Relaxed structures from a DFT study of HCl adsorbed on amorphous Si3N4 with 4.3 NH2 and 4.3 NH per nm²

They can include metastable forms and reference structures, such as a clean host or a free molecule. Learned potentials proposed many of the starting structures, and made any amorphous part.

A slab (ClH29N46Si31), relaxed in r2SCAN+rVV10 with the first 39 atoms held:
107
Lattice="10.7284 0 0 0.5929 10.8538 0 0 0 26" pbc="T T F"
H 2.188 4.547 5
H 5.754 2.33 5.18
H 10.494 4.261 5.169
H 3.997 7.335 5.398
H 6.981 8.052 5.417
H 3.483 2.948 5.589
H 6.258 10.457 5.727
H 5.228 4.859 5.786
Si 1.007 4.577 5.898
H 1.956 8.568 6.009
H 10.335 1.802 6.179
N 3.734 6.919 6.282
Si 5.192 1.868 6.478
N 3.711 2.662 6.536
N 8.811 6.255 6.483
H 2.967 10.382 6.474
N 5.474 0.144 6.553
H 8.732 0.884 6.606
H 11.187 8.916 6.608
N 0.959 6.191 6.706
Si 7.428 7.49 6.714
N 8.138 0.096 6.828
Si 4.791 5.75 6.882
Si 2.231 7.385 6.867
N 10.335 8.554 7.019
N 1.193 3.546 7.276
Si 10.277 6.88 7.401
N 3.258 10.443 7.433
Si 10.619 2.415 7.501
N 6.178 6.616 7.522
Si 6.697 0.455 7.707
N 6.376 2.136 7.84
Si 2.889 3.427 7.774
Si 9.291 9.658 7.783
Si 8.696 4.95 7.914
N 7.897 8.588 7.904
N 9.094 3.269 7.985
N 3.942 4.813 8.137
N 2.371 7.853 8.543
Si 2.261 0.795 8.616
N 0.539 1.138 8.562
Si 3.486 9.261 8.629
Si 7.495 3.03 8.838
N 9.803 5.96 8.787
N 7.273 4.742 8.89
N 3.077 2.261 8.997
N 4.979 8.624 8.999
Si 6.638 8.917 9.039
Si 6.425 6.2 9.216
N 7.101 10.531 9.342
N 9.645 10.519 9.313
Si 3.918 5.098 9.822
N 3.425 10.558 9.808
Si 10.523 0.269 9.897
Si 1.963 7.067 10.1
N 7.037 7.59 10.1
N 5.013 6.283 10.249
N 2.292 5.345 10.267
Si 10.038 5.741 10.45
N 7.784 2.465 10.459
Si 8.423 10.336 10.507
Si 3.651 2.447 10.621
N 4.632 3.792 10.598
Si 4.701 7.944 10.617
N 0.964 9.684 10.612
N 10.529 4.112 10.834
N 11.109 7.053 10.76
N 3.033 7.993 11.141
N 4.739 1.269 11.238
N 10.477 1.355 11.27
Si 9.43 2.774 11.276
Si 4.377 10.706 11.263
Si 1.468 4.261 11.397
Si 10.637 8.575 11.417
N 8.962 8.864 11.371
Si 6.447 1.772 11.543
H 5.076 4.035 11.476
N 8.721 6.019 11.509
Si 7.923 7.51 11.544
N 2.222 2.693 11.581
N 5.258 9.277 11.588
Si 2.145 9.367 11.836
N 7.378 0.385 11.887
Si 1.266 1.397 12.226
H 8.597 5.33 12.241
N 2.942 10.831 12.317
H 5.783 9.123 12.442
H 7.918 10.703 12.74
N 6.199 2.824 12.867
N 9 3.196 12.91
N 0.858 8.81 12.876
N 1.614 4.974 12.958
N 7.059 7.656 13.044
H 1.283 5.921 13.071
H 6.889 3.484 13.187
H 6.46 6.888 13.32
H 8.553 2.437 13.414
H 5.326 2.829 13.366
H 9.848 3.417 13.424
H 0.972 8.128 13.613
H 1.353 4.395 13.744
N 0.782 1.826 13.834
H 7.643 7.921 13.826
H 10.726 1.28 14.173
H 1.538 1.712 14.499
Cl 9.479 10.104 14.904
H 8.653 10.542 15.783

A slab (ClH29N46Si31), relaxed in r2SCAN+rVV10 with the first 39 atoms held:
107
Lattice="10.7284 0 0 0.5929 10.8538 0 0 0 26" pbc="T T F"
H 2.188 4.547 5
H 5.754 2.33 5.18
H 10.494 4.261 5.169
H 3.997 7.335 5.398
H 6.981 8.052 5.417
H 3.483 2.948 5.589
H 6.258 10.457 5.727
H 5.228 4.859 5.786
Si 1.007 4.577 5.898
H 1.956 8.568 6.009
H 10.335 1.802 6.179
N 3.734 6.919 6.282
Si 5.192 1.868 6.478
N 3.711 2.662 6.536
N 8.811 6.255 6.483
H 2.967 10.382 6.474
N 5.474 0.144 6.553
H 8.732 0.884 6.606
H 11.187 8.916 6.608
N 0.959 6.191 6.706
Si 7.428 7.49 6.714
N 8.138 0.096 6.828
Si 4.791 5.75 6.882
Si 2.231 7.385 6.867
N 10.335 8.554 7.019
N 1.193 3.546 7.276
Si 10.277 6.88 7.401
N 3.258 10.443 7.433
Si 10.619 2.415 7.501
N 6.178 6.616 7.522
Si 6.697 0.455 7.707
N 6.376 2.136 7.84
Si 2.889 3.427 7.774
Si 9.291 9.658 7.783
Si 8.696 4.95 7.914
N 7.897 8.588 7.904
N 9.094 3.269 7.985
N 3.942 4.813 8.137
N 2.371 7.853 8.543
Si 2.26 0.795 8.615
N 0.537 1.136 8.561
Si 3.485 9.261 8.628
Si 7.497 3.029 8.838
N 9.804 5.959 8.787
N 7.274 4.74 8.892
N 3.075 2.261 8.996
N 4.979 8.627 9.001
Si 6.639 8.916 9.04
Si 6.424 6.199 9.215
N 7.101 10.53 9.343
N 9.643 10.518 9.318
Si 3.917 5.1 9.823
N 3.423 10.558 9.807
Si 10.523 0.267 9.899
Si 1.961 7.07 10.101
N 7.041 7.587 10.095
N 5.013 6.285 10.248
N 2.29 5.348 10.265
N 7.789 2.459 10.459
Si 10.04 5.742 10.45
Si 8.421 10.338 10.512
Si 3.653 2.449 10.619
N 4.63 3.794 10.596
Si 4.698 7.945 10.615
N 0.962 9.682 10.613
N 10.532 4.112 10.832
N 11.108 7.057 10.76
N 3.032 7.994 11.142
N 4.742 1.269 11.23
N 10.481 1.354 11.271
Si 9.436 2.774 11.275
Si 4.381 10.706 11.256
Si 1.47 4.263 11.397
Si 10.633 8.577 11.425
N 8.954 8.863 11.38
Si 6.447 1.776 11.541
H 5.076 4.023 11.478
N 8.73 6.023 11.515
Si 7.916 7.505 11.542
N 2.224 2.694 11.58
N 5.265 9.278 11.583
Si 2.144 9.366 11.838
N 7.381 0.391 11.901
Si 1.271 1.399 12.225
H 8.583 5.32 12.23
N 2.946 10.83 12.314
H 5.74 9.122 12.466
H 7.813 10.66 12.71
N 6.189 2.865 12.833
N 9.006 3.196 12.91
N 0.859 8.815 12.878
N 1.618 4.979 12.955
N 7.019 7.619 13.029
H 1.296 5.929 13.068
H 6.907 3.477 13.186
H 6.356 6.876 13.215
H 8.561 2.433 13.41
H 5.372 2.771 13.415
H 9.855 3.416 13.424
H 0.967 8.147 13.627
H 1.37 4.404 13.749
N 0.794 1.826 13.836
H 7.601 7.737 13.848
H 10.759 1.258 14.184
H 1.563 1.736 14.491
Cl 4.284 0.327 14.812
H 5.183 0.582 15.691

A slab (ClH29N46Si31), relaxed in r2SCAN+rVV10 with the first 39 atoms held:
107
Lattice="10.7284 0 0 0.5929 10.8538 0 0 0 26" pbc="T T F"
H 2.188 4.547 5
H 5.754 2.33 5.18
H 10.494 4.261 5.169
H 3.997 7.335 5.398
H 6.981 8.052 5.417
H 3.483 2.948 5.589
H 6.258 10.457 5.727
H 5.228 4.859 5.786
Si 1.007 4.577 5.898
H 1.956 8.568 6.009
H 10.335 1.802 6.179
N 3.734 6.919 6.282
Si 5.192 1.868 6.478
N 3.711 2.662 6.536
N 8.811 6.255 6.483
H 2.967 10.382 6.474
N 5.474 0.144 6.553
H 8.732 0.884 6.606
H 11.187 8.916 6.608
N 0.959 6.191 6.706
Si 7.428 7.49 6.714
N 8.138 0.096 6.828
Si 4.791 5.75 6.882
Si 2.231 7.385 6.867
N 10.335 8.554 7.019
N 1.193 3.546 7.276
Si 10.277 6.88 7.401
N 3.258 10.443 7.433
Si 10.619 2.415 7.501
N 6.178 6.616 7.522
Si 6.697 0.455 7.707
N 6.376 2.136 7.84
Si 2.889 3.427 7.774
Si 9.291 9.658 7.783
Si 8.696 4.95 7.914
N 7.897 8.588 7.904
N 9.094 3.269 7.985
N 3.942 4.813 8.137
N 2.371 7.853 8.543
Si 2.262 0.794 8.617
N 0.54 1.144 8.569
Si 3.487 9.263 8.633
Si 7.493 3.033 8.842
N 9.806 5.961 8.789
N 7.276 4.745 8.893
N 3.084 2.263 8.996
N 4.979 8.634 9.007
Si 6.637 8.916 9.044
Si 6.424 6.208 9.217
N 7.102 10.531 9.34
N 9.642 10.521 9.316
Si 3.934 5.096 9.819
N 3.416 10.561 9.811
Si 10.52 0.268 9.903
Si 1.961 7.087 10.1
N 7.035 7.591 10.106
N 5.002 6.297 10.217
N 2.3 5.352 10.265
N 7.78 2.471 10.466
Si 10.017 5.764 10.454
Si 8.418 10.328 10.512
Si 3.68 2.45 10.612
N 4.647 3.806 10.63
Si 4.697 7.943 10.63
N 0.955 9.681 10.619
N 10.513 4.12 10.837
N 0.385 7.048 10.782
N 3.023 8.003 11.136
N 4.738 1.262 11.23
N 10.48 1.367 11.274
Si 9.4 2.764 11.295
Si 1.447 4.215 11.255
Si 4.372 10.705 11.266
Si 10.628 8.58 11.438
N 8.955 8.855 11.374
N 8.729 6.033 11.535
Si 6.443 1.775 11.562
N 2.229 2.71 11.557
H 4.895 4.137 11.567
Si 7.894 7.511 11.574
N 5.248 9.28 11.598
Si 2.139 9.373 11.846
N 7.374 0.381 11.886
Si 1.268 1.412 12.22
H 8.56 5.304 12.223
N 2.928 10.848 12.316
H 5.755 9.114 12.463
H 7.904 10.703 12.741
N 6.228 2.765 12.935
N 8.985 3.24 12.901
N 1.532 4.989 12.937
N 0.856 8.822 12.884
H 6.68 3.664 13.017
H 1.024 5.872 12.965
N 6.998 7.643 13.036
H 2.558 5.191 13.194
H 6.266 6.957 13.236
H 5.295 2.855 13.313
H 8.296 2.684 13.395
H 9.811 3.308 13.485
H 1.16 4.345 13.638
Cl 4.429 5.46 13.612
H 0.958 8.209 13.679
N 0.817 1.94 13.814
H 7.55 7.784 13.871
H 10.775 1.414 14.211
H 1.594 1.873 14.464

A slab (ClH29N46Si31), relaxed in r2SCAN+rVV10 with the first 39 atoms held:
107
Lattice="10.7284 0 0 0.5929 10.8538 0 0 0 26" pbc="T T F"
H 2.188 4.547 5
H 5.754 2.33 5.18
H 10.494 4.261 5.169
H 3.997 7.335 5.398
H 6.981 8.052 5.417
H 3.483 2.948 5.589
H 6.258 10.457 5.727
H 5.228 4.859 5.786
Si 1.007 4.577 5.898
H 1.956 8.568 6.009
H 10.335 1.802 6.179
N 3.734 6.919 6.282
Si 5.192 1.868 6.478
N 3.711 2.662 6.536
N 8.811 6.255 6.483
H 2.967 10.382 6.474
N 5.474 0.144 6.553
H 8.732 0.884 6.606
H 11.187 8.916 6.608
N 0.959 6.191 6.706
Si 7.428 7.49 6.714
N 8.138 0.096 6.828
Si 4.791 5.75 6.882
Si 2.231 7.385 6.867
N 10.335 8.554 7.019
N 1.193 3.546 7.276
Si 10.277 6.88 7.401
N 3.258 10.443 7.433
Si 10.619 2.415 7.501
N 6.178 6.616 7.522
Si 6.697 0.455 7.707
N 6.376 2.136 7.84
Si 2.889 3.427 7.774
Si 9.291 9.658 7.783
Si 8.696 4.95 7.914
N 7.897 8.588 7.904
N 9.094 3.269 7.985
N 3.942 4.813 8.137
N 2.371 7.853 8.543
Si 2.262 0.795 8.616
N 0.539 1.138 8.562
Si 3.485 9.261 8.629
Si 7.496 3.029 8.838
N 9.802 5.961 8.787
N 7.274 4.741 8.892
N 3.077 2.263 8.999
N 4.978 8.625 8.999
Si 6.637 8.917 9.038
Si 6.423 6.2 9.215
N 7.102 10.53 9.343
N 9.645 10.519 9.315
Si 3.917 5.099 9.821
N 3.424 10.559 9.807
Si 10.524 0.268 9.899
Si 1.964 7.07 10.101
N 7.034 7.59 10.099
N 5.011 6.284 10.248
N 2.292 5.347 10.266
Si 10.04 5.743 10.448
N 7.785 2.459 10.458
Si 8.424 10.334 10.508
Si 3.653 2.449 10.624
N 4.634 3.795 10.604
Si 4.7 7.945 10.616
N 0.963 9.683 10.613
N 10.529 4.111 10.821
N 11.111 7.055 10.759
N 3.033 7.995 11.141
N 4.739 1.267 11.236
N 10.479 1.358 11.27
Si 9.43 2.776 11.274
Si 4.375 10.706 11.263
Si 1.463 4.261 11.389
Si 10.637 8.575 11.423
N 8.96 8.859 11.371
Si 6.447 1.768 11.544
H 5.055 4.058 11.486
N 8.734 6.027 11.518
Si 7.918 7.507 11.541
N 2.225 2.699 11.585
N 5.258 9.278 11.588
Si 2.144 9.368 11.84
N 7.383 0.383 11.893
Si 1.267 1.401 12.226
H 8.582 5.313 12.224
N 2.941 10.834 12.316
H 5.783 9.134 12.444
H 7.868 10.677 12.726
N 6.209 2.795 12.891
N 8.996 3.224 12.898
N 0.859 8.811 12.878
N 1.587 4.985 12.951
N 7.022 7.639 13.025
H 6.839 3.546 13.119
H 1.216 5.919 13.056
H 6.293 6.954 13.192
H 5.294 2.887 13.301
H 8.491 2.509 13.411
H 9.843 3.419 13.424
H 0.971 8.143 13.625
H 1.332 4.4 13.736
N 0.777 1.835 13.831
H 7.601 7.709 13.852
H 10.724 1.285 14.169
Cl 4.327 5.437 14.32
H 1.532 1.735 14.5
H 5.35 5.481 15.096

A slab (ClH29N46Si31), relaxed in r2SCAN+rVV10 with the first 39 atoms held:
107
Lattice="10.7284 0 0 0.5929 10.8538 0 0 0 26" pbc="T T F"
H 2.188 4.547 5
H 5.754 2.33 5.18
H 10.494 4.261 5.169
H 3.997 7.335 5.398
H 6.981 8.052 5.417
H 3.483 2.948 5.589
H 6.258 10.457 5.727
H 5.228 4.859 5.786
Si 1.007 4.577 5.898
H 1.956 8.568 6.009
H 10.335 1.802 6.179
N 3.734 6.919 6.282
Si 5.192 1.868 6.478
N 3.711 2.662 6.536
N 8.811 6.255 6.483
H 2.967 10.382 6.474
N 5.474 0.144 6.553
H 8.732 0.884 6.606
H 11.187 8.916 6.608
N 0.959 6.191 6.706
Si 7.428 7.49 6.714
N 8.138 0.096 6.828
Si 4.791 5.75 6.882
Si 2.231 7.385 6.867
N 10.335 8.554 7.019
N 1.193 3.546 7.276
Si 10.277 6.88 7.401
N 3.258 10.443 7.433
Si 10.619 2.415 7.501
N 6.178 6.616 7.522
Si 6.697 0.455 7.707
N 6.376 2.136 7.84
Si 2.889 3.427 7.774
Si 9.291 9.658 7.783
Si 8.696 4.95 7.914
N 7.897 8.588 7.904
N 9.094 3.269 7.985
N 3.942 4.813 8.137
N 2.371 7.853 8.543
Si 2.26 0.79 8.621
N 0.542 1.142 8.557
Si 3.491 9.256 8.624
Si 7.494 3.032 8.847
N 9.8 5.955 8.789
N 7.272 4.746 8.885
N 3.08 2.253 8.991
N 4.981 8.623 8.994
Si 6.636 8.924 9.036
Si 6.425 6.202 9.222
N 7.094 10.537 9.337
N 9.64 10.537 9.304
Si 3.934 5.077 9.825
N 3.411 10.54 9.821
Si 10.505 0.307 9.889
Si 1.986 7.041 10.08
N 6.995 7.612 10.133
N 5.01 6.274 10.244
N 2.311 5.331 10.283
N 7.783 2.486 10.471
Si 10.028 5.741 10.456
Si 8.41 10.349 10.503
Si 3.652 2.444 10.619
N 4.645 3.778 10.596
Si 4.741 7.938 10.619
N 0.953 9.714 10.61
N 0.393 7.06 10.697
N 10.521 4.129 10.884
N 3.037 7.977 11.128
N 4.735 1.264 11.234
N 10.471 1.369 11.266
Si 9.415 2.779 11.31
Si 10.623 8.563 11.285
N 8.981 8.861 11.292
Si 4.38 10.709 11.28
Si 1.46 4.268 11.41
H 5.115 3.977 11.478
N 8.701 6.031 11.499
Si 6.448 1.759 11.555
N 2.22 2.698 11.566
Si 7.929 7.537 11.566
N 5.22 9.269 11.621
Si 2.193 9.381 11.742
N 7.296 0.32 11.882
Si 1.255 1.423 12.244
H 8.65 5.4 12.291
N 2.915 10.83 12.319
H 5.876 9.171 12.39
H 7.737 0.086 12.78
N 6.191 2.878 12.824
N 0.884 8.667 12.847
N 1.496 5.108 12.93
N 8.994 3.134 12.954
H 2.395 5.536 13.123
N 7.178 7.781 13.085
H 6.998 3.362 13.2
H 1.057 7.772 13.303
H 8.673 2.308 13.461
H 5.52 2.621 13.533
H 9.834 3.412 13.453
H 11.152 9.333 13.519
H 6.711 7.034 13.576
H 1.245 4.531 13.726
H 7.691 8.377 13.727
N 0.786 1.884 13.827
H 10.752 1.317 14.21
H 1.553 1.866 14.49
Cl 9.686 10.51 14.453
